Relaxed point defects in InNb3O9 (P21)

Each is one defect in a periodic cell, named by the atoms that it adds and removes. Nearby atoms may have rearranged, and its site needn't be the most stable one. Unless it was free, the lattice is the bulk crystal's, which may come from another functional.

Nb in place of one O atom (In8Nb25O71, charge +7), loosely relaxed in r2SCAN:
104
Lattice="-0.1992 7.496 8.2629 0.1992 7.496 -8.2629 -10.1899 7.496 0.0517" pbc="T T T"
O -8.277 13.071 -7.373
O -3.245 9.632 -7.324
O -0.569 8.603 -6.506
Nb -2.273 9.335 -5.785
O -7.882 14.782 -5.656
Nb -7.409 12.679 -5.575
O -1.503 11.065 -5.355
O -6.523 10.995 -5.338
In -9.931 14.804 -4.73
O -3.692 9.528 -4.368
O -8.861 12.461 -4.369
O -8.915 17.176 -4.398
O -3.683 12.518 -4.323
O -6.337 13.318 -3.96
O -1.17 5.845 -3.9
O -6.322 8.746 -3.86
O -1.197 8.702 -3.929
In -0.083 3.536 -3.585
In -5.07 11.047 -3.591
In -0.091 11.226 -3.634
O -8.529 14.836 -2.951
O -3.417 14.804 -2.86
O -3.41 7.309 -2.833
Nb -2.562 5.595 -2.565
Nb -2.462 9.147 -2.563
O -1.955 11.05 -2.568
O -7.016 11.089 -2.586
Nb -7.67 9.25 -2.521
Nb -2.66 13.078 -2.45
Nb -7.784 13.103 -2.427
Nb -7.761 16.69 -2.392
O -4.299 9.685 -1.842
O -4.327 12.336 -1.784
O -9.402 9.698 -1.679
O -9.419 12.358 -1.745
O -9.455 17.198 -1.707
O -9.378 19.852 -1.697
O -1.555 13.43 -0.969
O -6.803 5.936 -0.901
O -1.649 5.87 -0.948
O -6.838 8.627 -0.906
O -1.657 8.623 -0.945
O -6.778 13.407 -0.942
O -6.818 16.147 -0.927
O -4.48 14.699 -0.224
Nb -4.989 5.083 -0.064
O -4.914 7.294 -0.094
Nb -4.855 9.219 -0.091
O -9.457 14.75 -0.147
Nb -0.116 1.895 0.007
Nb -0.013 5.489 0.048
Nb -0.01 8.986 0.049
Nb -0.1 12.604 0.004
Nb -5.143 12.739 0.034
Nb -5.061 16.419 0.01
O -5.75 10.95 0.204
O -5.761 18.469 0.224
O -0.689 3.575 0.294
O -0.684 10.938 0.297
Nb -7.104 7.29 0.605
O -8.496 8.976 0.883
O -3.422 12.383 0.934
O -3.408 4.901 0.989
O -3.358 9.637 0.979
O -8.551 12.263 1.038
O -8.567 17.262 1.044
O -6 5.963 1.676
O -6.018 8.586 1.72
O -0.748 13.432 1.746
O -0.774 5.96 1.784
O -0.777 8.572 1.816
O -5.885 13.426 1.765
O -5.895 16.054 1.827
Nb -2.523 12.945 2.46
Nb -7.603 12.952 2.477
Nb -7.583 16.7 2.502
Nb -2.532 5.461 2.555
O -3.197 7.309 2.638
Nb -2.439 9.332 2.603
O -8.313 14.804 2.618
O -3.146 14.797 2.585
Nb -7.644 9.449 2.685
O -6.746 11.102 2.895
O -1.684 11.065 2.931
In -5.076 7.405 3.717
In -5.013 14.864 3.694
In -10.155 14.842 3.8
O -3.945 9.547 3.924
O -3.851 12.528 3.896
O -8.956 12.556 3.955
O -8.993 17.06 3.979
O -6.6 8.824 4.299
O -1.386 5.807 4.393
O -1.424 8.785 4.39
O -6.464 13.342 4.374
In -5.31 11.12 4.64
O -8.71 14.802 5.499
O -7.229 11.049 5.675
O -2.17 11.028 5.708
Nb -7.903 13.039 5.706
Nb -2.816 9.173 5.837
O -4.513 12.324 6.418
O -4.547 9.644 6.511
O -1.768 8.576 7.291

Nb in place of one O atom (In8Nb25O71, charge -1), loosely relaxed in r2SCAN:
104
Lattice="-0.1992 7.496 8.2629 0.1992 7.496 -8.2629 -10.1899 7.496 0.0517" pbc="T T T"
O -3.197 9.609 -7.311
O -0.538 8.548 -6.507
Nb -2.17 9.265 -5.82
O -8.031 14.869 -5.83
Nb -7.248 12.788 -5.648
O -6.526 11.047 -5.333
O -1.466 11.018 -5.345
In -9.865 14.764 -4.646
O -3.666 9.489 -4.353
O -8.786 12.621 -4.378
O -8.8 17.178 -4.378
O -3.753 12.36 -4.316
O -1.173 5.795 -3.858
O -1.163 8.676 -3.906
O -6.317 13.462 -3.926
O -6.345 8.811 -3.797
In -0.02 3.69 -3.582
In -0.038 11.186 -3.636
In -5.172 10.839 -3.473
O -3.395 7.285 -2.86
O -3.495 14.766 -2.916
O -8.467 14.86 -2.914
O -1.941 11.026 -2.563
O -7.08 11.123 -2.55
Nb -2.615 5.561 -2.496
Nb -2.482 9.151 -2.539
Nb -2.718 13.052 -2.466
Nb -7.92 8.937 -2.426
Nb -7.682 13.035 -2.432
Nb -7.71 16.736 -2.447
O -9.597 9.808 -1.878
O -4.282 9.631 -1.778
O -9.491 19.868 -1.802
O -4.347 12.295 -1.747
O -9.397 12.451 -1.739
O -9.461 17.182 -1.749
O -1.652 13.426 -0.987
O -1.654 5.822 -0.94
O -1.663 8.633 -0.944
O -6.735 13.436 -0.9
O -6.785 16.18 -0.937
O -6.75 6.02 -0.769
O -6.687 8.691 -0.837
O -4.453 14.735 -0.194
O -4.338 7.223 -0.142
Nb -10.1 8.957 -0.141
O -9.522 14.73 -0.111
Nb -5.102 5.177 0.007
Nb -4.899 8.952 -0.01
Nb -0.064 12.726 -0.03
Nb -10.12 16.45 0.024
Nb -0.04 5.208 0.077
Nb -5.159 12.708 0.097
Nb -5.072 16.432 0.051
O -5.737 18.479 0.243
O -0.476 3.449 0.258
Nb -7.892 7.438 0.289
O -5.69 10.99 0.308
O -0.545 10.99 0.264
O -8.47 9.512 0.947
O -3.412 4.808 0.978
O -3.373 9.682 1.009
O -3.374 12.406 0.959
O -8.518 17.205 1.012
O -8.479 20.286 0.969
O -8.471 12.416 1.08
O -0.836 5.864 1.799
O -5.805 5.959 1.807
O -5.87 8.599 1.808
O -0.781 8.584 1.79
O -0.788 13.431 1.776
O -5.803 13.462 1.856
O -5.865 16.139 1.859
Nb -2.521 12.936 2.507
O -8.228 14.848 2.543
Nb -2.647 5.354 2.574
O -3.163 7.249 2.606
Nb -7.522 9.44 2.588
Nb -2.43 9.362 2.573
Nb -7.549 12.966 2.592
O -3.148 14.788 2.616
Nb -7.65 16.751 2.581
O -1.638 11.068 2.939
O -6.687 11.15 2.965
In -0.136 7.205 3.396
In -5.075 7.45 3.607
In -5.044 14.939 3.703
O -3.941 9.565 3.886
O -3.875 12.475 3.926
O -8.991 12.602 3.925
O -9.008 17.207 3.903
O -1.492 8.682 4.337
O -1.484 5.746 4.377
O -6.522 8.861 4.374
O -6.541 13.491 4.47
In -5.348 11.088 4.762
O -9.056 14.872 5.086
O -2.173 11.019 5.687
O -7.265 11.12 5.748
Nb -2.805 9.148 5.781
Nb -8.055 13.328 5.821
O -4.544 9.656 6.495
O -4.543 12.346 6.467
O -1.879 8.52 7.248

Nb in place of one O atom (In8Nb25O71, charge -3), loosely relaxed in r2SCAN:
104
Lattice="-0.1992 7.496 8.2629 0.1992 7.496 -8.2629 -10.1899 7.496 0.0517" pbc="T T T"
O -3.136 9.647 -7.37
O -0.544 8.626 -6.434
Nb -2.238 9.376 -5.768
Nb -7.4 12.907 -5.726
O -7.995 14.777 -5.66
O -1.577 11.146 -5.544
O -6.487 11.116 -5.276
In -9.906 14.857 -4.591
O -3.666 9.605 -4.376
O -3.834 12.543 -4.372
O -8.763 12.505 -4.331
O -8.702 16.871 -4.344
O -1.161 5.88 -3.909
O -1.182 8.833 -3.874
O -6.217 8.875 -3.809
O -6.322 13.382 -3.821
In -0.037 3.624 -3.616
In -5.134 11.054 -3.541
In -0.019 10.775 -3.308
O -3.44 7.308 -2.944
O -3.431 14.84 -2.9
O -8.529 14.782 -2.82
Nb -2.608 5.54 -2.508
Nb -2.657 9.114 -2.468
O -2.082 11.02 -2.504
O -7.031 11.083 -2.511
Nb -2.662 13.009 -2.483
Nb -7.593 16.591 -2.451
Nb -7.621 9.171 -2.392
Nb -7.699 13.047 -2.426
O -4.288 4.847 -1.8
O -4.377 9.652 -1.757
O -9.405 12.303 -1.81
O -4.374 12.353 -1.792
O -9.385 9.665 -1.731
O -9.359 17.107 -1.678
O -9.405 19.899 -1.649
O -1.591 5.957 -1.071
O -1.645 8.652 -0.987
O -1.645 13.4 -0.98
O -6.735 16.079 -0.902
O -6.776 8.684 -0.824
O -6.804 13.365 -0.842
O -4.423 7.249 -0.189
O -4.424 14.744 -0.238
O -9.546 7.24 -0.139
O -9.489 14.705 -0.116
Nb -5.247 5.21 -0.002
Nb -0.026 5.153 -0.013
Nb -10.105 8.962 0.043
Nb -4.984 16.461 0.019
O -0.673 3.444 0.124
Nb -5.02 8.949 0.065
Nb -5.165 12.727 0.145
Nb -0.098 12.718 0.082
Nb -10.121 16.401 0.082
O -0.618 10.98 0.199
O -5.794 18.465 0.183
O -5.702 10.979 0.315
O -3.509 4.878 0.924
O -3.313 12.413 0.929
O -8.521 9.669 1.022
O -3.413 9.695 0.971
O -8.519 17.153 1.016
O -8.497 19.893 1.001
O -8.701 12.379 1.28
O -1.085 5.989 1.457
O -5.865 5.931 1.782
O -0.826 8.668 1.764
O -5.667 13.456 1.836
O -0.72 13.466 1.826
O -5.684 16.233 1.841
O -5.826 8.558 1.874
Nb -2.703 5.486 2.467
Nb -2.488 9.409 2.547
Nb -2.514 12.982 2.498
Nb -7.47 16.846 2.511
O -3.208 7.389 2.615
Nb -7.508 9.344 2.552
O -3.132 14.839 2.583
O -7.803 14.963 2.623
Nb -7.556 12.964 2.784
O -1.624 11.109 2.893
O -6.697 11.028 3.003
Nb -10.094 12.606 3.034
In -5.068 14.869 3.602
In -5.072 7.3 3.672
In -9.992 15.182 3.725
O -3.916 9.674 3.902
O -3.82 12.489 3.87
O -8.972 17.12 3.939
O -1.54 5.732 4.361
O -6.438 8.722 4.442
O -1.436 8.896 4.381
O -6.355 13.296 4.452
In -5.321 11.16 4.722
O -8.558 14.868 5.522
O -7.271 11.004 5.716
O -2.139 11.078 5.684
Nb -8.042 12.997 5.727
Nb -2.822 9.147 5.792
O -4.537 9.729 6.475
O -6.852 13.415 7.162
O -1.846 8.637 7.273

Nb in place of one O atom (In8Nb25O71, charge +2, atomic moments summing to 0.8 μB), loosely relaxed in r2SCAN:
104
Lattice="-0.1992 7.496 8.2629 0.1992 7.496 -8.2629 -10.1899 7.496 0.0517" pbc="T T T"
O -8.304 12.969 -7.354
O -3.226 9.615 -7.295
O -0.544 8.535 -6.509
Nb -2.179 9.285 -5.805
O -8.06 14.935 -5.776
Nb -7.294 12.823 -5.656
O -1.457 11.015 -5.359
O -6.559 11.086 -5.34
In -9.942 14.717 -4.687
O -3.657 9.484 -4.36
O -8.811 12.612 -4.406
O -3.713 12.372 -4.329
O -8.809 17.237 -4.338
O -6.346 13.487 -3.969
O -1.208 5.758 -3.869
O -1.174 8.655 -3.92
O -6.339 8.891 -3.804
In -0.066 3.711 -3.609
In -0.051 11.221 -3.626
In -5.139 10.856 -3.512
O -3.405 7.276 -2.87
O -3.478 14.752 -2.904
O -8.51 14.852 -2.934
O -1.921 11.009 -2.57
O -7.08 11.124 -2.564
Nb -2.658 5.553 -2.488
Nb -2.461 9.139 -2.525
Nb -2.723 13.045 -2.491
Nb -7.921 9.096 -2.404
Nb -7.695 13.003 -2.433
Nb -7.786 16.591 -2.441
O -9.6 9.87 -1.865
O -4.261 9.628 -1.777
O -4.359 12.277 -1.79
O -9.403 12.465 -1.754
O -9.443 17.231 -1.713
O -9.385 19.93 -1.713
O -1.638 13.375 -1
O -1.665 5.821 -0.947
O -6.826 6.087 -0.874
O -1.64 8.611 -0.938
O -6.712 8.694 -0.932
O -6.735 13.441 -0.935
O -6.803 16.194 -0.943
O -4.416 7.225 -0.195
O -4.466 14.733 -0.211
Nb -10.121 9.01 -0.07
O -9.486 14.73 -0.138
Nb -5.106 5.174 0.027
Nb -4.9 8.965 -0.022
Nb -0.138 12.645 0.022
Nb -5.146 12.675 0.047
Nb -5.047 16.43 0.024
Nb -0.061 5.243 0.082
Nb -10.117 16.424 0.061
O -5.785 18.498 0.216
O -0.482 3.477 0.284
O -5.724 10.971 0.261
O -0.654 10.95 0.278
Nb -7.876 7.565 0.39
O -3.398 12.377 0.941
O -3.433 4.828 0.969
O -8.457 9.592 0.966
O -3.398 9.642 1.032
O -8.461 12.434 1.044
O -8.551 17.259 1.04
O -5.864 5.964 1.748
O -5.98 8.578 1.747
O -0.803 5.882 1.815
O -0.744 8.535 1.816
O -0.807 13.385 1.773
O -5.816 13.475 1.79
O -5.897 16.134 1.855
Nb -2.599 5.381 2.547
Nb -2.589 12.913 2.519
Nb -7.518 13.002 2.519
O -3.178 7.236 2.595
Nb -2.384 9.312 2.556
Nb -7.548 9.516 2.644
O -3.164 14.764 2.607
O -8.269 14.858 2.618
Nb -7.63 16.776 2.571
O -1.652 11.035 2.931
O -6.663 11.189 2.975
In -5.08 7.474 3.602
In -10.196 14.7 3.655
In -5.044 15.009 3.707
O -3.904 9.486 3.887
O -3.882 12.415 3.923
O -8.952 12.609 3.949
O -9.011 17.173 3.949
O -1.431 5.736 4.384
O -1.444 8.641 4.357
O -6.511 8.911 4.39
O -6.485 13.505 4.418
In -5.277 10.964 4.746
O -8.784 14.829 5.354
O -2.192 10.99 5.695
O -7.234 11.122 5.723
Nb -2.759 9.123 5.789
Nb -7.842 12.982 5.76
O -4.524 9.627 6.497
O -4.58 12.331 6.453
O -1.836 8.484 7.265

Nb in place of one O atom (In8Nb25O71, charge +4, atomic moments summing to 0.8 μB), loosely relaxed in r2SCAN:
104
Lattice="-0.1992 7.496 8.2629 0.1992 7.496 -8.2629 -10.1899 7.496 0.0517" pbc="T T T"
O -3.235 9.632 -7.322
O -0.567 8.608 -6.509
Nb -2.276 9.336 -5.776
O -8.002 14.777 -5.704
Nb -7.362 12.67 -5.571
O -1.489 11.067 -5.361
O -6.477 10.983 -5.318
In -9.944 14.825 -4.696
O -3.701 9.543 -4.382
O -8.837 12.472 -4.353
O -8.879 17.152 -4.376
O -3.691 12.516 -4.328
O -1.176 5.851 -3.885
O -6.325 8.739 -3.857
O -1.211 8.733 -3.92
O -6.314 13.338 -3.931
In -0.074 3.552 -3.585
In -0.087 11.187 -3.634
In -5.057 11.037 -3.528
O -3.425 7.306 -2.885
O -8.526 14.83 -2.935
O -3.427 14.805 -2.884
O -1.963 11.05 -2.573
O -7.031 11.088 -2.584
Nb -2.58 5.589 -2.535
Nb -2.518 9.14 -2.53
Nb -7.677 9.23 -2.519
Nb -7.771 13.094 -2.434
Nb -2.64 13.083 -2.448
Nb -7.762 16.69 -2.405
O -4.331 9.678 -1.849
O -4.307 12.342 -1.771
O -9.415 9.713 -1.703
O -9.421 12.37 -1.734
O -9.46 17.195 -1.715
O -9.392 19.847 -1.712
O -1.553 13.457 -0.976
O -1.653 5.899 -0.934
O -6.776 5.973 -0.912
O -6.828 8.561 -0.944
O -1.672 8.63 -0.929
O -6.761 13.404 -0.944
O -6.807 16.144 -0.942
O -4.493 7.244 -0.198
O -4.467 14.713 -0.222
Nb -4.924 9.012 -0.081
O -9.429 14.761 -0.145
Nb -0.097 1.881 0.015
Nb -5.048 5.118 -0.03
Nb -0.016 5.5 0.047
Nb -0.026 9.004 0.049
Nb -0.08 12.626 0.022
Nb -5.155 12.676 0.047
Nb -5.053 16.414 0
O -5.756 10.955 0.205
O -5.766 18.466 0.219
O -0.682 3.579 0.273
O -0.686 10.947 0.286
Nb -7.41 7.286 0.612
O -8.488 9.21 0.919
O -3.404 12.393 0.947
O -8.483 20.323 0.928
O -3.439 4.884 1.019
O -3.44 9.65 1.013
O -8.538 12.308 1.038
O -8.548 17.235 1.025
O -6.031 5.99 1.646
O -6.042 8.558 1.701
O -0.766 5.967 1.806
O -0.773 8.574 1.828
O -5.864 13.431 1.79
O -0.751 13.445 1.751
O -5.878 16.06 1.829
Nb -2.519 12.945 2.475
Nb -7.594 12.952 2.496
Nb -7.578 16.713 2.501
Nb -2.532 5.447 2.551
O -3.184 7.308 2.621
Nb -2.461 9.352 2.563
O -8.287 14.809 2.614
O -3.135 14.804 2.584
Nb -7.578 9.473 2.676
O -6.7 11.127 2.926
O -1.671 11.073 2.928
In -5.074 7.393 3.664
In -5.028 14.854 3.662
In -10.17 14.844 3.752
O -3.949 9.56 3.912
O -3.859 12.528 3.895
O -8.959 12.544 3.951
O -8.994 17.07 3.954
O -6.576 8.798 4.325
O -1.389 5.81 4.394
O -1.429 8.789 4.383
O -6.477 13.356 4.396
In -5.293 11.119 4.695
O -8.74 14.811 5.449
O -2.172 11.043 5.7
O -7.24 11.057 5.682
Nb -7.921 13.06 5.736
Nb -2.807 9.156 5.816
O -4.525 12.338 6.43
O -4.542 9.655 6.498
O -1.783 8.592 7.28

Nb in place of one O atom (In8Nb25O71, charge +6, atomic moments summing to 0.8 μB), loosely relaxed in r2SCAN:
104
Lattice="-0.1992 7.496 8.2629 0.1992 7.496 -8.2629 -10.1899 7.496 0.0517" pbc="T T T"
O -3.235 9.629 -7.324
O -0.563 8.599 -6.512
Nb -2.264 9.325 -5.787
O -7.922 14.786 -5.708
Nb -7.389 12.655 -5.584
O -1.495 11.057 -5.357
O -6.51 10.975 -5.331
In -9.924 14.795 -4.729
O -3.688 9.523 -4.37
O -8.854 12.479 -4.36
O -8.903 17.174 -4.385
O -3.686 12.501 -4.329
O -6.34 13.332 -3.951
O -1.173 5.84 -3.897
O -1.197 8.694 -3.927
O -6.318 8.754 -3.858
In -0.075 3.545 -3.589
In -5.07 11.034 -3.574
In -0.084 11.222 -3.632
O -8.529 14.838 -2.948
O -3.428 14.801 -2.88
O -3.411 7.301 -2.842
Nb -2.566 5.582 -2.56
Nb -2.471 9.141 -2.563
O -1.958 11.043 -2.572
O -7.022 11.094 -2.59
Nb -7.676 9.238 -2.516
Nb -7.776 13.101 -2.431
Nb -2.66 13.08 -2.449
Nb -7.764 16.688 -2.402
O -4.303 9.675 -1.835
O -4.325 12.334 -1.78
O -9.413 9.716 -1.697
O -9.418 12.366 -1.741
O -9.459 17.198 -1.708
O -9.391 19.851 -1.71
O -1.56 13.433 -0.977
O -6.796 5.915 -0.9
O -1.65 5.876 -0.948
O -6.84 8.635 -0.922
O -1.663 8.619 -0.946
O -6.774 13.413 -0.94
O -6.81 16.151 -0.937
O -4.477 14.706 -0.225
O -4.888 7.291 -0.089
Nb -4.883 9.191 -0.08
O -9.459 14.756 -0.148
Nb -0.091 1.898 0.006
Nb -5.009 5.098 -0.048
Nb -0.014 5.494 0.047
Nb -0.016 8.993 0.044
Nb -0.089 12.607 0.008
Nb -5.146 12.742 0.039
Nb -5.062 16.427 0.009
O -5.751 10.963 0.206
O -5.755 18.463 0.23
O -0.683 3.579 0.288
O -0.686 10.937 0.29
Nb -7.176 7.288 0.63
O -8.49 9.138 0.908
O -3.417 12.383 0.935
O -8.484 20.414 0.918
O -3.408 4.907 0.988
O -3.372 9.634 0.981
O -8.541 12.288 1.039
O -8.561 17.249 1.034
O -5.995 5.939 1.709
O -6.014 8.621 1.749
O -0.755 13.435 1.743
O -0.771 5.956 1.788
O -0.776 8.572 1.814
O -5.872 13.436 1.777
O -5.888 16.056 1.823
Nb -2.525 12.939 2.464
Nb -7.596 12.954 2.489
Nb -7.587 16.699 2.5
Nb -2.536 5.452 2.558
O -3.182 7.304 2.631
Nb -2.447 9.333 2.596
O -8.305 14.807 2.614
O -3.146 14.792 2.587
Nb -7.623 9.48 2.677
O -6.727 11.13 2.916
O -1.676 11.062 2.927
In -5.093 7.405 3.66
In -5.018 14.865 3.689
In -10.158 14.834 3.781
O -3.943 9.547 3.913
O -3.853 12.513 3.9
O -8.959 12.564 3.948
O -8.997 17.065 3.958
O -6.599 8.821 4.31
O -1.39 5.802 4.392
O -1.426 8.776 4.384
O -6.47 13.36 4.391
In -5.306 11.102 4.672
O -8.723 14.813 5.478
O -2.169 11.025 5.702
O -7.238 11.056 5.678
Nb -7.907 13.053 5.726
Nb -2.807 9.152 5.833
O -4.515 12.327 6.433
O -4.54 9.649 6.504
O -1.764 8.577 7.285

Nb in place of one O atom (In8Nb25O71, charge +8, atomic moments summing to 0.8 μB), loosely relaxed in r2SCAN:
104
Lattice="-0.1992 7.496 8.2629 0.1992 7.496 -8.2629 -10.1899 7.496 0.0517" pbc="T T T"
O -8.263 13.096 -7.375
O -3.244 9.64 -7.314
O -0.556 8.592 -6.499
Nb -2.261 9.31 -5.776
O -7.865 14.803 -5.665
Nb -7.393 12.687 -5.569
O -6.523 10.999 -5.358
O -1.506 11.045 -5.348
In -9.933 14.773 -4.728
O -3.688 9.499 -4.36
O -8.86 12.47 -4.391
O -8.912 17.201 -4.403
O -3.684 12.49 -4.321
O -6.333 13.328 -3.969
O -1.173 5.819 -3.893
O -1.198 8.676 -3.915
O -6.309 8.773 -3.866
In -0.09 3.545 -3.597
In -5.078 11.016 -3.605
In -0.091 11.227 -3.615
O -8.521 14.828 -2.963
O -3.413 14.79 -2.86
O -3.428 7.293 -2.806
Nb -2.565 5.578 -2.556
O -1.964 11.03 -2.562
O -7.019 11.092 -2.592
Nb -2.467 9.126 -2.549
Nb -7.688 9.228 -2.537
Nb -2.661 13.056 -2.456
Nb -7.774 13.079 -2.421
Nb -7.767 16.66 -2.396
O -4.308 9.706 -1.816
O -9.417 12.358 -1.752
O -4.339 12.352 -1.769
O -9.393 9.701 -1.674
O -9.449 17.2 -1.714
O -9.37 19.863 -1.693
O -1.564 13.409 -0.968
O -1.652 5.858 -0.944
O -6.766 5.95 -0.905
O -6.775 8.628 -0.914
O -1.652 8.613 -0.937
O -6.785 13.439 -0.934
O -6.797 16.131 -0.941
O -4.418 14.741 -0.234
Nb -5.019 5.017 -0.059
O -4.962 7.29 -0.083
Nb -4.97 9.486 -0.064
O -9.454 14.746 -0.15
Nb -0.114 1.893 0.008
Nb -0.013 5.49 0.05
Nb -0.009 8.982 0.044
Nb -0.101 12.603 0.008
Nb -5.086 12.941 0.019
Nb -5.07 16.492 0.019
O -5.827 11.084 0.223
O -5.822 18.417 0.233
O -0.688 3.571 0.297
O -0.681 10.935 0.293
Nb -7.119 7.295 0.598
O -8.477 8.977 0.866
O -3.442 12.364 0.945
O -3.438 4.898 0.98
O -3.409 9.607 0.98
O -8.55 12.268 1.042
O -8.563 17.262 1.034
O -5.972 5.985 1.66
O -5.99 8.591 1.688
O -0.78 5.947 1.786
O -0.772 8.56 1.813
O -0.753 13.414 1.754
O -5.877 13.479 1.776
O -5.894 16.069 1.806
Nb -7.585 12.941 2.473
Nb -2.53 12.921 2.47
Nb -7.596 16.693 2.494
Nb -2.533 5.434 2.556
O -3.191 7.283 2.631
Nb -2.437 9.305 2.587
O -8.307 14.803 2.622
O -3.142 14.779 2.589
Nb -7.654 9.446 2.691
O -1.695 11.042 2.921
O -6.736 11.102 2.893
In -5.07 7.408 3.709
In -5.01 14.871 3.701
In -10.151 14.812 3.799
O -3.941 9.516 3.917
O -3.854 12.506 3.91
O -8.951 12.569 3.96
O -8.991 17.071 3.976
O -6.596 8.832 4.291
O -1.388 5.786 4.388
O -1.421 8.766 4.383
O -6.459 13.352 4.379
In -5.302 11.081 4.64
O -8.686 14.808 5.504
O -7.224 11.045 5.678
O -2.175 11.013 5.704
Nb -7.885 13.011 5.696
Nb -2.803 9.148 5.831
O -4.524 12.311 6.442
O -4.539 9.654 6.51
O -1.758 8.565 7.291

Nb in place of one O atom (In8Nb25O71, charge -2, atomic moments summing to 0.9 μB), loosely relaxed in r2SCAN:
104
Lattice="-0.1992 7.496 8.2629 0.1992 7.496 -8.2629 -10.1899 7.496 0.0517" pbc="T T T"
O -3.142 9.641 -7.366
O -0.547 8.625 -6.438
Nb -2.239 9.373 -5.766
Nb -7.399 12.934 -5.722
O -7.999 14.791 -5.663
O -1.574 11.145 -5.55
O -6.483 11.126 -5.272
In -9.912 14.864 -4.589
O -3.666 9.601 -4.374
O -3.835 12.533 -4.366
O -8.702 16.883 -4.351
O -8.758 12.503 -4.331
O -1.166 5.881 -3.912
O -1.184 8.832 -3.873
O -6.216 8.879 -3.813
O -6.322 13.394 -3.82
In -0.029 3.619 -3.62
In -5.127 11.048 -3.53
In -0.013 10.771 -3.278
O -3.44 7.306 -2.94
O -3.421 14.833 -2.902
O -8.522 14.794 -2.822
Nb -2.614 5.533 -2.514
Nb -2.653 9.109 -2.466
O -2.085 11.022 -2.51
O -7.028 11.086 -2.51
Nb -2.659 13.007 -2.482
Nb -7.618 9.186 -2.398
Nb -7.704 13.054 -2.423
Nb -7.595 16.596 -2.445
O -4.372 9.653 -1.753
O -9.404 12.306 -1.811
O -4.365 12.357 -1.78
O -9.387 9.657 -1.743
O -9.354 17.106 -1.668
O -9.397 19.895 -1.653
O -6.659 5.932 -1.066
O -1.598 5.955 -1.076
O -1.639 8.652 -0.984
O -1.635 13.392 -0.987
O -6.732 16.078 -0.907
O -6.773 8.681 -0.837
O -6.804 13.357 -0.839
O -4.421 7.239 -0.187
O -4.424 14.731 -0.235
O -9.539 7.239 -0.145
O -9.485 14.699 -0.11
Nb -5.224 5.186 0.013
Nb -0.045 5.155 -0.016
Nb -10.112 8.953 0.035
Nb -4.971 16.448 0.01
O -0.668 3.44 0.12
Nb -5.017 8.936 0.063
Nb -5.164 12.709 0.143
Nb -0.09 12.712 0.09
Nb -10.121 16.393 0.089
O -0.609 10.976 0.206
O -5.801 18.456 0.184
O -5.708 10.971 0.321
O -3.502 4.851 0.919
O -3.319 12.408 0.934
O -8.526 9.672 1.019
O -3.408 9.686 0.968
O -8.513 17.155 1.017
O -8.489 19.898 1.006
O -8.718 12.393 1.301
O -1.107 5.99 1.457
O -5.855 5.924 1.785
O -0.815 8.653 1.778
O -5.682 13.449 1.844
O -0.719 13.462 1.822
O -5.691 16.23 1.839
O -5.832 8.567 1.874
Nb -2.728 5.495 2.47
Nb -7.512 9.357 2.542
Nb -2.481 9.412 2.544
Nb -2.515 12.982 2.499
Nb -7.45 16.885 2.503
O -3.224 7.388 2.61
O -3.13 14.837 2.582
O -7.802 14.978 2.625
Nb -7.554 13.022 2.772
O -1.62 11.106 2.894
O -6.745 11.069 2.995
Nb -10.144 12.548 3.011
In -5.06 14.878 3.609
In -5.078 7.321 3.686
In -9.983 15.156 3.709
O -3.908 9.671 3.901
O -3.824 12.485 3.868
O -8.962 17.104 3.922
O -1.536 5.74 4.336
O -6.436 8.759 4.438
O -1.423 8.872 4.373
O -6.36 13.303 4.457
In -5.333 11.156 4.707
O -8.557 14.861 5.504
O -7.283 11.023 5.708
O -2.135 11.071 5.678
Nb -2.811 9.147 5.785
Nb -8.017 13.026 5.778
O -4.53 9.717 6.477
O -4.498 12.337 6.459
O -1.851 8.633 7.275
